Relaxed point defects in ZnSiAs2 (Pna21)

Each is one defect in a periodic cell, named by the atoms that it adds and removes. Nearby atoms may have rearranged, and its site needn't be the most stable one. Unless it was free, the lattice is the bulk crystal's, which may come from another functional.

One interstitial Si atom (As32Si17Zn16, charge +2), relaxed in r2SCAN:
65
Lattice="-6.7378 -7.89 6.4655 6.7378 -7.89 6.4655 -6.7378 7.89 6.4655" pbc="T T T"
As 0.615 -2.926 2.442
Si -0.548 -1.013 3.202
As -3.846 -2.999 5.594
As -0.49 -0.959 5.564
As -4.015 -6.871 5.679
As 2.736 -6.873 5.699
As -0.624 -4.958 5.681
As -3.96 1.021 5.686
Si -6.253 -6.89 6.413
Si 0.495 -6.891 6.419
Si -2.853 -4.96 6.415
Si 3.872 -4.946 6.443
Zn 0.613 -2.959 6.417
Si -2.845 2.954 6.448
Zn -6.114 -3.043 6.481
Zn -2.753 -0.986 6.463
Si -6.16 0.983 6.478
Zn -6.066 5.019 6.465
As 0.498 -6.986 8.826
As -6.373 -6.941 8.773
As -2.889 -4.902 8.822
As 3.835 -4.895 8.811
As -6.242 0.945 8.835
As -2.901 2.976 8.814
As -2.736 -8.956 8.916
As 3.967 -8.934 8.91
As -6.115 -2.935 8.923
As 0.675 -2.836 8.865
As -2.748 -1.03 8.909
Si -0.448 -9.008 9.618
Zn -4.153 -6.917 9.623
Zn -0.515 -4.751 9.624
Si -3.899 -10.88 9.682
Si 2.877 -10.87 9.682
Zn 2.806 -6.912 9.714
Zn -7.378 -4.909 9.699
Si -3.882 -2.936 9.697
Si -7.24 -0.996 9.675
Si -0.525 -0.974 9.667
Zn -3.969 0.961 9.705
Zn -7.33 2.955 9.689
Si -1.728 -6.842 10.6
As -3.851 -10.902 12.04
As -0.467 -8.839 12.021
As -10.56 -2.996 12.042
As -0.501 -0.944 12.031
As -0.647 -12.857 12.122
As -7.363 -4.965 12.14
As -3.853 -2.978 12.054
As -7.224 -0.954 12.051
As -3.991 -6.873 12.15
As -0.622 -4.965 12.166
Zn -2.772 -8.916 12.946
Si -6.272 -6.908 12.902
Si -2.89 -4.909 12.939
Zn -6.133 -2.974 12.899
Zn -9.503 -0.952 12.898
Zn -2.765 -0.972 12.928
As -6.265 -6.941 15.267
As -2.871 -4.921 15.3
As -6.07 -3.021 15.348
As -2.73 -8.905 15.388
Si -3.853 -10.835 16.14
Zn -7.371 -4.955 16.141
Zn -3.988 -6.924 16.154

One interstitial Si atom (As32Si17Zn16, charge +1, atomic moments summing to 0.5 μB), relaxed in r2SCAN:
65
Lattice="-6.7378 -7.89 6.4655 6.7378 -7.89 6.4655 -6.7378 7.89 6.4655" pbc="T T T"
As 0.611 -2.929 2.443
Si -0.542 -1.01 3.211
As 2.783 -6.868 5.645
As -3.843 -3.016 5.588
As -0.493 -0.949 5.577
As -4.009 -6.875 5.677
As -0.609 -4.968 5.66
As -3.966 1.019 5.675
Si -6.25 -6.908 6.422
Si 0.553 -6.894 6.369
Si -2.839 -4.963 6.417
Si 3.883 -4.941 6.436
Zn 0.61 -2.959 6.414
Si -2.863 2.964 6.438
Zn -6.091 -3.083 6.511
Zn -2.758 -0.996 6.453
Si -6.166 0.958 6.476
Zn -6.07 5.007 6.466
As -6.357 -6.943 8.783
As 0.528 -6.937 8.751
As -2.888 -4.912 8.823
As 3.842 -4.891 8.805
As -6.237 0.941 8.834
As -2.891 2.985 8.803
As 0.626 -10.826 8.908
As -2.747 -8.944 8.913
As 3.972 -8.939 8.918
As -6.109 -2.949 8.937
As 0.656 -2.835 8.87
As -2.75 -1.051 8.902
Zn -4.119 -6.935 9.635
Zn -0.505 -4.802 9.581
Si -3.895 -10.873 9.673
Si 2.847 -10.868 9.673
Si -0.477 -8.864 9.669
Zn 2.793 -6.915 9.692
Zn -7.376 -4.917 9.709
Si -3.883 -2.953 9.701
Si -7.243 -1.004 9.663
Si -0.538 -0.972 9.688
Zn -3.941 0.959 9.666
Zn -7.354 2.95 9.673
Si -1.705 -6.851 10.715
As -3.844 -10.893 12.036
As -10.57 -2.984 12.029
As -7.206 -0.953 12.035
As -0.633 -12.869 12.132
As -0.429 -8.903 12.071
As -4.034 -6.877 12.127
As -3.864 -2.991 12.061
As -0.517 -0.96 12.051
As -7.386 -4.961 12.152
As -0.621 -4.98 12.159
Zn -2.763 -8.886 12.923
Si -2.901 -4.937 12.921
Zn -6.144 -2.979 12.93
Zn -9.485 -0.952 12.894
Zn -2.786 -0.977 12.937
Si -6.301 -6.889 12.956
As -6.294 -6.929 15.311
As -2.897 -4.917 15.286
As -2.736 -8.907 15.37
Si -3.865 -10.834 16.126
Zn -3.998 -6.927 16.148
Zn -7.357 -4.904 16.152

Zn in place of one As atom (As31Si16Zn17, charge +1), loosely relaxed in r2SCAN:
64
Lattice="-6.7378 -7.89 6.4655 6.7378 -7.89 6.4655 -6.7378 7.89 6.4655" pbc="T T T"
As 0.579 -2.893 2.479
Si -0.517 -0.999 3.427
As -3.975 -6.854 5.616
As -3.87 -3 5.576
As 2.733 -6.883 5.698
As -0.628 -4.964 5.683
As -0.551 -1.011 5.745
As -4.03 1.016 5.68
Si 0.494 -6.903 6.432
Si -6.198 -6.762 6.357
Si -2.864 -4.945 6.404
Si 3.878 -4.943 6.416
Zn -6.156 -2.945 6.408
Si -6.257 1.02 6.443
Si -2.902 2.936 6.448
Zn 0.6 -3.01 6.516
Zn -2.851 -0.98 6.506
Zn -6.165 4.978 6.474
Zn -6.322 -7.116 8.657
As 0.443 -6.934 8.804
As 3.841 -4.955 8.801
As -2.974 -4.911 8.785
As -6.276 0.949 8.819
As -2.924 2.976 8.812
As 0.602 -10.769 8.901
As -2.815 -8.939 8.896
As 4.022 -8.898 8.944
As -6.114 -2.906 8.869
As -2.765 -1.036 8.945
As 0.586 -2.964 8.952
Si -3.934 -10.879 9.687
Si 2.847 -10.824 9.676
Si -0.549 -8.859 9.674
Zn 2.718 -6.958 9.692
Zn -0.67 -4.96 9.717
Si -3.901 -2.952 9.7
Si -7.299 -0.989 9.677
Si -0.528 -1.003 9.692
Zn -3.998 0.962 9.714
Zn -7.386 2.965 9.694
Zn -3.814 -6.92 9.828
Zn -7.445 -4.687 9.812
As -0.509 -8.81 12.044
As -7.258 -0.953 12.046
As -0.467 -0.882 12.049
As -0.661 -12.778 12.061
As -3.89 -10.899 12.058
As -10.612 -3.008 12.061
As -3.867 -2.984 12.065
As -4.022 -6.891 12.217
As -7.381 -4.993 12.199
As -0.657 -4.936 12.168
Zn -2.772 -8.914 12.929
Si -2.888 -4.925 12.922
Zn -6.145 -2.946 12.92
Zn -9.542 -0.969 12.902
Zn -2.731 -0.973 12.943
Si -6.263 -6.938 12.953
As -6.284 -6.938 15.306
As -2.928 -4.891 15.285
As -2.786 -8.954 15.377
Zn -3.988 -6.926 16.115
Zn -7.377 -4.889 16.094
Si -3.901 -10.888 16.161

Zn in place of one As atom (As31Si16Zn17, charge -1), relaxed in r2SCAN:
64
Lattice="-6.7378 -7.89 6.4655 6.7378 -7.89 6.4655 -6.7378 7.89 6.4655" pbc="T T T"
As 0.602 -2.955 2.482
Si -0.558 -1.028 3.28
As -3.871 -3.002 5.592
As -3.994 -6.861 5.664
As 2.762 -6.879 5.72
As -0.629 -4.975 5.691
As -0.512 -1.015 5.651
As -4.002 1.032 5.68
Si -6.248 -6.884 6.403
Si -2.867 -4.942 6.44
Si 0.516 -6.897 6.453
Si 3.929 -4.949 6.455
Zn -6.153 -2.992 6.45
Zn 0.622 -3.001 6.49
Zn -2.79 -0.976 6.471
Si -6.234 1.002 6.451
Si -2.857 2.95 6.453
Zn -6.13 4.948 6.484
Zn -6.424 -7.075 8.685
As 0.5 -6.945 8.827
As 4.106 -4.985 8.844
As -2.841 -4.814 8.818
As -6.252 0.958 8.829
As -2.926 3.03 8.817
As 0.527 -10.796 8.914
As 0.711 -3.01 8.926
As -6.058 -2.857 8.909
As -2.702 -0.971 8.916
As 3.96 -8.982 8.952
As -2.91 -8.754 8.98
Si 2.768 -10.853 9.691
Si -3.909 -10.798 9.682
Si -0.606 -8.834 9.673
Zn 2.813 -6.927 9.674
Zn -0.581 -4.946 9.723
Si -3.833 -2.873 9.667
Si -0.461 -1.057 9.657
Si -7.242 -0.975 9.695
Zn -3.966 1.01 9.731
Zn -7.365 2.962 9.705
Zn -4.33 -6.474 9.798
Zn -6.9 -4.957 9.804
As -3.852 -2.987 12.05
As -0.461 -0.952 11.994
As -0.627 -12.847 12.066
As -3.846 -10.898 12.067
As -0.48 -8.834 12.05
As -10.564 -3.001 12.062
As -7.232 -0.951 12.071
As -3.998 -6.862 12.185
As -7.348 -4.997 12.208
As -0.639 -4.959 12.178
Zn -2.755 -8.879 12.923
Si -6.233 -6.947 12.946
Si -2.876 -4.931 12.937
Zn -6.129 -2.968 12.932
Zn -2.713 -1.005 12.957
Zn -9.521 -0.949 12.98
As -6.245 -6.97 15.304
As -2.928 -4.894 15.306
As -2.725 -8.954 15.387
Zn -7.388 -4.939 16.106
Si -3.76 -10.936 16.155
Zn -3.96 -6.941 16.156

Zn in place of one As atom (As31Si16Zn17, charge -3), loosely relaxed in r2SCAN:
64
Lattice="-6.7378 -7.89 6.4655 6.7378 -7.89 6.4655 -6.7378 7.89 6.4655" pbc="T T T"
As 0.638 -2.898 2.486
Si -0.505 -0.98 3.24
As -3.953 -3.013 5.646
As -0.499 -0.941 5.616
As -3.992 -6.854 5.749
As 2.714 -6.901 5.702
As -0.637 -4.936 5.722
As -3.995 0.999 5.75
Si -6.235 -6.913 6.478
Si 0.481 -6.892 6.496
Si 3.854 -4.988 6.459
Si -2.864 -4.909 6.51
Zn 0.604 -2.946 6.5
Zn -2.789 -1.03 6.534
Si -6.23 0.96 6.512
Si -2.833 2.932 6.48
Zn -6.111 4.897 6.484
Zn -6.225 -3.123 6.678
As -6.289 -6.922 8.847
As 3.819 -4.914 8.819
As -2.921 2.987 8.848
As 0.625 -10.777 8.93
As 0.499 -6.949 8.87
As -2.818 -4.893 8.874
As -6.29 0.998 8.874
As -2.753 -8.913 8.964
As 3.997 -8.911 8.956
Zn -6.086 -2.853 9.012
As 0.651 -2.897 8.963
As -2.687 -1.078 8.982
Zn -7.301 -4.78 9.55
Si -3.881 -10.837 9.722
Si 2.864 -10.844 9.728
Si -0.524 -8.857 9.749
Zn -3.986 -6.876 9.699
Zn -0.564 -4.922 9.729
Si -3.936 -2.971 9.688
Si -7.237 -1.029 9.667
Si -0.467 -0.955 9.705
Zn -3.983 0.904 9.69
Zn -7.333 3.01 9.729
Zn 2.773 -6.914 9.76
As -0.673 -12.924 12.114
As -3.845 -10.898 12.092
As -0.452 -8.907 12.12
As -7.364 -4.966 12.097
As -10.573 -3.016 12.068
As -3.801 -3.02 12.079
As -0.456 -0.97 12.073
As -7.235 -0.91 12.066
As -3.988 -6.874 12.172
As -0.606 -5 12.187
Si -6.233 -6.874 12.935
Zn -6.117 -2.945 12.897
Zn -2.745 -8.859 12.989
Si -2.841 -4.94 12.96
Zn -9.485 -0.987 12.966
Zn -2.752 -0.998 12.958
As -6.233 -6.895 15.308
As -2.874 -4.886 15.337
As -2.775 -8.851 15.44
Si -3.846 -10.823 16.145
Zn -7.365 -4.894 16.138
Zn -3.981 -6.885 16.227

Zn in place of one As atom (As31Si16Zn17, charge +2, atomic moments summing to 0.6 μB), relaxed in r2SCAN:
64
Lattice="-6.7378 -7.89 6.4655 6.7378 -7.89 6.4655 -6.7378 7.89 6.4655" pbc="T T T"
As 0.63 -2.921 2.475
Si -0.503 -0.994 3.264
As -3.778 -2.989 5.635
As -0.467 -0.937 5.626
As -3.98 -6.876 5.708
As 2.753 -6.877 5.718
As -0.604 -4.957 5.704
As -3.975 1.026 5.723
Zn -6.128 -3.002 6.081
Si -6.203 -6.918 6.478
Si 0.521 -6.883 6.477
Si -2.824 -4.97 6.476
Si 3.849 -4.932 6.466
Zn 0.612 -2.961 6.495
Zn -2.734 -0.95 6.513
Si -6.211 1.001 6.489
Si -2.862 2.968 6.479
Zn -6.136 4.915 6.491
As -6.196 -6.95 8.847
As -2.785 -4.989 8.839
As 3.807 -4.84 8.83
As 4.013 -8.886 8.941
As 0.52 -6.937 8.851
As 0.595 -2.924 8.945
As -6.267 0.909 8.857
As -2.908 2.963 8.853
As 0.647 -10.806 8.953
As -2.741 -8.937 8.96
As -2.748 -1.062 8.951
Zn -6.081 -2.779 9.256
Si -3.876 -10.861 9.708
Si 2.892 -10.824 9.709
Si -0.499 -8.875 9.705
Zn -3.924 -6.934 9.746
Zn 2.788 -6.907 9.745
Si -3.755 -3.065 9.688
Si -0.508 -0.985 9.712
Si -7.472 -0.916 9.722
Zn -3.978 0.933 9.735
Zn -7.325 2.966 9.724
Zn -7.523 -5.188 9.797
Zn -0.538 -4.935 9.758
As -3.854 -10.884 12.071
As -0.515 -8.811 12.097
As -10.596 -2.985 12.091
As -3.801 -3.005 12.062
As -0.467 -0.954 12.082
As -7.244 -0.925 12.085
As -0.645 -12.898 12.21
As -3.986 -6.857 12.184
As -0.617 -4.97 12.196
As -7.343 -4.923 12.189
Si -6.213 -6.883 12.934
Zn -2.805 -8.868 12.953
Si -2.85 -4.948 12.966
Zn -6.086 -2.915 12.952
Zn -9.517 -0.992 12.989
Zn -2.742 -0.97 12.956
As -6.315 -6.912 15.301
As -2.872 -4.899 15.33
As -2.918 -8.846 15.396
Si -3.931 -10.804 16.196
Zn -4.064 -6.828 16.206
Zn -7.362 -4.886 16.191

Zn in place of one As atom (As31Si16Zn17, charge -2, atomic moments summing to 0.4 μB), loosely relaxed in r2SCAN:
64
Lattice="-6.7378 -7.89 6.4655 6.7378 -7.89 6.4655 -6.7378 7.89 6.4655" pbc="T T T"
As 0.611 -2.965 2.493
Si -0.515 -1.011 3.267
As -3.865 -3.004 5.592
As -0.504 -1.004 5.641
As -3.984 -6.859 5.654
As 2.768 -6.878 5.721
As -0.624 -4.974 5.702
As -3.999 1.035 5.675
Si -6.231 -6.879 6.436
Si -2.866 -4.945 6.45
Si -6.234 1.001 6.449
Si 0.524 -6.9 6.461
Si 3.948 -4.953 6.475
Zn -6.15 -2.994 6.459
Zn 0.627 -2.989 6.49
Zn -2.784 -0.974 6.469
Si -2.853 2.956 6.453
Zn -6.128 4.959 6.492
Zn -6.47 -7.044 8.686
As 0.511 -6.953 8.835
As -2.866 -4.841 8.832
As -6.276 0.956 8.825
As -2.929 3.019 8.818
As 0.561 -10.823 8.911
As 4.097 -4.955 8.864
As 0.666 -2.968 8.927
As -6.071 -2.874 8.922
As -2.739 -0.963 8.919
As 3.99 -8.985 8.967
As -2.868 -8.767 8.994
Si 2.786 -10.862 9.687
Si -3.893 -10.801 9.683
Si -0.578 -8.871 9.666
Zn 2.84 -6.924 9.661
Zn -0.591 -4.94 9.705
Si -3.844 -2.884 9.665
Si -7.243 -0.986 9.691
Si -0.497 -1.034 9.658
Zn -3.997 1.012 9.733
Zn -7.357 2.96 9.715
Zn -4.388 -6.542 9.756
Zn -6.974 -4.984 9.773
As -0.474 -8.836 12.047
As -3.838 -2.984 12.049
As -0.457 -0.935 11.998
As -0.613 -12.854 12.062
As -3.835 -10.905 12.073
As -10.571 -2.994 12.061
As -7.231 -0.951 12.072
As -3.999 -6.853 12.168
As -7.352 -4.983 12.199
As -0.63 -4.955 12.17
Zn -2.755 -8.87 12.923
Si -6.231 -6.932 12.939
Si -2.867 -4.935 12.933
Zn -6.119 -2.97 12.93
Zn -9.524 -0.95 12.993
Zn -2.701 -0.995 12.972
As -6.239 -6.966 15.302
As -2.907 -4.891 15.299
As -2.731 -8.956 15.386
Si -3.823 -10.918 16.147
Zn -3.941 -6.937 16.149
Zn -7.389 -4.943 16.105

Zn in place of one Si atom (As32Si15Zn17, charge -2), relaxed in r2SCAN:
64
Lattice="-6.7378 -7.89 6.4655 6.7378 -7.89 6.4655 -6.7378 7.89 6.4655" pbc="T T T"
As 0.608 -2.896 2.456
Si -0.503 -0.952 3.272
As -3.859 -3.017 5.6
As -0.521 -0.95 5.638
As -3.939 -6.859 5.706
As 2.774 -6.852 5.708
As -0.583 -4.951 5.693
As -4.004 1.038 5.681
Si 0.539 -6.889 6.438
Si -2.826 -4.976 6.42
Si 3.896 -4.877 6.421
Zn -6.174 -2.996 6.449
Si -6.234 0.998 6.443
Zn -6.157 4.952 6.441
Zn -6.226 -6.874 6.472
Zn 0.598 -2.948 6.478
Zn -2.807 -0.981 6.474
Si -2.869 2.963 6.463
As 0.476 -6.94 8.817
As -2.888 -4.91 8.812
As 3.862 -4.886 8.811
As -6.269 0.941 8.818
As -2.907 2.998 8.83
As 0.629 -10.819 8.921
As -2.741 -8.911 8.916
As 4.007 -8.916 8.922
As -6.264 -6.953 8.884
As -6.123 -2.945 8.921
As 0.629 -2.93 8.918
As -2.765 -1.034 8.92
Si -3.9 -10.83 9.679
Si 2.859 -10.83 9.694
Si -0.51 -8.888 9.676
Zn -4.014 -6.917 9.724
Zn 2.77 -6.907 9.676
Zn -7.333 -4.973 9.74
Zn -0.615 -4.918 9.702
Si -3.887 -2.97 9.672
Si -7.246 -1.013 9.679
Si -0.538 -1.035 9.719
Zn -3.987 0.97 9.715
Zn -7.338 2.98 9.701
As -3.86 -3.015 12.049
As -7.173 -0.955 12.048
As -0.477 -0.975 12.021
As -0.669 -12.817 12.15
As -3.894 -10.844 12.051
As -0.47 -8.833 12.052
As -10.582 -2.981 12.068
As -3.994 -6.865 12.184
As -7.375 -4.969 12.193
As -0.628 -4.97 12.165
Zn -2.752 -8.866 12.934
Si -2.858 -4.939 12.927
Zn -6.119 -2.979 12.936
Zn -2.708 -1.005 12.903
Zn -9.465 -0.927 12.902
Si -6.235 -6.905 12.964
As -6.264 -6.962 15.334
As -2.893 -4.888 15.297
As -2.745 -8.921 15.391
Si -3.88 -10.854 16.156
Zn -3.952 -6.908 16.226
Zn -7.369 -4.917 16.206

Zn in place of one Si atom (As32Si15Zn17, charge -1, atomic moments summing to 0.6 μB), relaxed in r2SCAN:
64
Lattice="-6.7378 -7.89 6.4655 6.7378 -7.89 6.4655 -6.7378 7.89 6.4655" pbc="T T T"
As 0.61 -2.901 2.461
Si -0.493 -0.95 3.273
As -3.862 -3.004 5.598
As -0.504 -0.96 5.637
As -3.927 -6.854 5.682
As 2.774 -6.868 5.701
As -0.586 -4.956 5.69
As -3.997 1.033 5.684
Si 0.531 -6.896 6.445
Si -2.838 -4.96 6.432
Si 3.9 -4.908 6.439
Si -6.232 0.99 6.449
Zn -6.236 -6.902 6.468
Zn -6.173 -2.985 6.46
Zn 0.605 -2.963 6.475
Zn -2.792 -0.985 6.474
Si -2.875 2.962 6.466
Zn -6.176 4.92 6.456
As 0.478 -6.937 8.82
As -2.889 -4.905 8.817
As 3.866 -4.891 8.823
As -6.266 0.946 8.821
As -2.906 2.996 8.832
As 0.629 -10.815 8.917
As -2.75 -8.901 8.925
As 4.012 -8.908 8.924
As -6.271 -6.946 8.868
As -6.122 -2.937 8.926
As 0.633 -2.938 8.911
As -2.756 -1.027 8.918
Si -3.892 -10.829 9.681
Si 2.863 -10.823 9.69
Si -0.511 -8.882 9.676
Zn -4.018 -6.898 9.728
Zn 2.771 -6.906 9.685
Zn -7.322 -4.96 9.741
Zn -0.612 -4.918 9.701
Si -3.881 -2.959 9.674
Si -7.251 -1.003 9.68
Si -0.526 -1.033 9.707
Zn -3.982 0.972 9.71
Zn -7.337 2.98 9.7
As -3.857 -3.002 12.05
As -0.467 -0.989 12.015
As -0.652 -12.805 12.137
As -3.869 -10.867 12.052
As -0.475 -8.835 12.053
As -10.6 -2.983 12.068
As -7.199 -0.952 12.053
As -4 -6.869 12.184
As -7.376 -4.96 12.189
As -0.637 -4.981 12.158
Zn -2.76 -8.869 12.933
Si -2.87 -4.941 12.926
Zn -6.128 -2.972 12.935
Zn -9.493 -0.95 12.923
Zn -2.71 -1.007 12.918
Si -6.242 -6.902 12.956
As -6.263 -6.957 15.325
As -2.89 -4.882 15.293
As -2.751 -8.914 15.389
Si -3.877 -10.85 16.156
Zn -3.952 -6.894 16.202
Zn -7.363 -4.913 16.191

Si in place of one Zn atom (As32Si17Zn15, charge +2), relaxed in r2SCAN:
64
Lattice="-6.7378 -7.89 6.4655 6.7378 -7.89 6.4655 -6.7378 7.89 6.4655" pbc="T T T"
As 0.617 -2.926 2.458
Si -0.516 -1.007 3.225
As -3.883 -2.984 5.62
As -0.499 -0.953 5.597
As -3.969 -6.881 5.693
As 2.772 -6.837 5.705
As -0.634 -4.941 5.692
As -3.984 1.039 5.684
Si 0.518 -6.878 6.443
Si -6.173 -6.904 6.485
Si -2.856 -4.973 6.484
Si 3.865 -4.883 6.484
Si -6.126 -2.96 6.46
Zn 0.591 -2.951 6.495
Zn -2.766 -0.918 6.5
Si -6.186 1 6.49
Si -2.85 2.969 6.455
Zn -6.134 4.923 6.47
As -6.251 -6.952 8.842
As 0.482 -6.944 8.825
As -2.881 -4.914 8.839
As 3.83 -4.884 8.841
As -6.242 0.966 8.845
As -2.892 3 8.829
As 0.625 -10.82 8.885
As -2.742 -8.912 8.942
As 3.988 -8.911 8.934
As -6.116 -2.935 8.89
As 0.624 -2.916 8.945
As -2.738 -1.003 8.937
Si -0.502 -8.91 9.643
Si -3.891 -10.841 9.681
Si 2.836 -10.836 9.651
Zn -3.978 -6.92 9.719
Zn 2.755 -6.918 9.697
Zn -7.382 -4.979 9.698
Zn -0.592 -4.926 9.704
Si -3.828 -2.951 9.655
Si -7.274 -0.953 9.66
Si -0.504 -0.984 9.696
Zn -3.964 0.991 9.72
Zn -7.353 2.981 9.703
As -3.836 -2.995 12.029
As -7.189 -0.95 12.032
As -0.59 -12.817 12.149
As -3.876 -10.872 12.054
As -0.481 -8.874 12.072
As -7.355 -4.966 12.149
As -10.589 -2.98 12.076
As -0.489 -0.915 12.068
As -3.987 -6.88 12.166
As -0.63 -5.003 12.157
Si -6.228 -6.901 12.919
Si -2.864 -4.946 12.917
Zn -6.112 -2.974 12.889
Zn -9.46 -0.989 12.945
Zn -2.768 -0.972 12.936
Zn -2.804 -8.891 12.967
As -6.258 -6.937 15.294
As -2.892 -4.892 15.297
As -2.762 -8.905 15.402
Zn -7.341 -4.904 16.11
Si -3.886 -10.831 16.175
Zn -3.984 -6.899 16.166

Si in place of one Zn atom (As32Si17Zn15, charge +1, atomic moments summing to 0.4 μB), relaxed in r2SCAN:
64
Lattice="-6.7378 -7.89 6.4655 6.7378 -7.89 6.4655 -6.7378 7.89 6.4655" pbc="T T T"
As 0.627 -2.93 2.464
Si -0.515 -1.012 3.23
As -3.922 -2.988 5.637
As -0.503 -0.96 5.605
As -3.985 -6.889 5.695
As 2.777 -6.84 5.697
As -0.656 -4.944 5.697
As -3.993 1.056 5.691
Si 0.519 -6.872 6.436
Si -6.202 -2.975 6.441
Si -6.201 -6.975 6.473
Si -2.892 -4.966 6.489
Si 3.893 -4.909 6.473
Zn 0.613 -2.965 6.472
Zn -2.787 -0.925 6.499
Si -6.211 1.087 6.467
Si -2.84 2.969 6.453
Zn -6.116 4.918 6.476
As -6.255 -6.965 8.835
As 0.48 -6.936 8.817
As -2.885 -4.912 8.847
As 3.844 -4.889 8.836
As -6.241 0.981 8.829
As -2.88 3.001 8.828
As 0.601 -10.808 8.919
As -2.747 -8.908 8.923
As 3.985 -8.914 8.941
As -6.1 -2.937 8.876
As 0.632 -2.921 8.925
As -2.738 -1.01 8.94
Si -7.256 -0.959 9.638
Si -3.878 -10.839 9.682
Si 2.821 -10.835 9.672
Si -0.517 -8.875 9.665
Zn -3.984 -6.924 9.72
Zn 2.754 -6.913 9.702
Zn -7.36 -4.969 9.687
Zn -0.592 -4.916 9.701
Si -3.84 -2.951 9.672
Si -0.502 -1.001 9.697
Zn -3.964 0.993 9.713
Zn -7.356 2.979 9.708
As -3.857 -2.993 12.046
As -7.184 -0.947 12.019
As -3.838 -10.875 12.055
As -0.438 -8.781 12.07
As -7.344 -4.964 12.147
As -10.575 -2.982 12.069
As -0.491 -0.994 12.067
As -0.574 -12.919 12.172
As -3.977 -6.872 12.169
As -0.633 -4.919 12.151
Zn -2.754 -8.874 12.941
Si -6.223 -6.904 12.922
Si -2.861 -4.927 12.926
Zn -6.126 -2.967 12.919
Zn -9.458 -0.983 12.929
Zn -2.77 -0.978 12.939
As -6.261 -6.941 15.302
As -2.9 -4.89 15.307
As -2.751 -8.91 15.385
Si -3.878 -10.835 16.164
Zn -3.98 -6.911 16.168
Zn -7.339 -4.917 16.154
